Relaxed crystal structures

Eu2PI (R-3m), relaxed in r2SCAN+rVV10:
{"group": "R-3m", "cell": {"a": 4.354, "c": 22.654}, "sites": [["Eu", "6c", 0, 0, 0.2666], ["P", "3a", 0, 0, 0], ["I", "3b", 0, 0, 0.5]]}

Eu3PI3 (R-3c), relaxed in r2SCAN+rVV10:
{"group": "R-3c", "cell": {"a": 14.678, "c": 7.764}, "sites": [["Eu", "18e", 0.153, 0, 0.25], ["P", "6b", 0, 0, 0], ["I", "18e", 0.4479, 0, 0.25]]}

Eu3PI3 (P21/m), relaxed in r2SCAN+rVV10:
{"group": "P2_1/m", "cell": {"a": 8.99, "b": 4.427, "c": 12.562, "beta": 91.63}, "sites": [["Eu", "2e", 0.0957, 0.25, 0.8891], ["Eu", "2e", 0.3413, 0.75, 0.127], ["Eu", "2e", 0.1298, 0.25, 0.3581], ["P", "2e", 0.1252, 0.25, 0.1251], ["I", "2e", 0.3769, 0.75, 0.8679], ["I", "2e", 0.866, 0.75, 0.3753], ["I", "2e", 0.386, 0.75, 0.3816]]}

Eu3PI3 (Cc), relaxed in r2SCAN+rVV10:
{"group": "Cc", "cell": {"a": 9.847, "b": 13.272, "c": 8.57, "beta": 123.78}, "sites": [["Eu", "4a", 0.396, 0.2089, 0.325], ["Eu", "4a", 0.2141, 0.0925, 0.7537], ["Eu", "4a", 0.869, 0.054, 0.1628], ["P", "4a", 0.068, 0.0826, -0.0049], ["I", "4a", 0.7831, 0.1748, 0.4521], ["I", "4a", 0.1325, 0.2504, 0.4214], ["I", "4a", 0.5099, -0.0182, 0.1084]]}

EuI2 (Pnma), relaxed in r2SCAN+rVV10:
{"group": "Pnma", "cell": {"a": 8.536, "b": 5.059, "c": 10.227}, "sites": [["Eu", "4c", 0.2465, 0.25, 0.1139], ["I", "4c", 0.1433, 0.25, 0.4254], ["I", "4c", 0.019, 0.25, 0.8373]]}
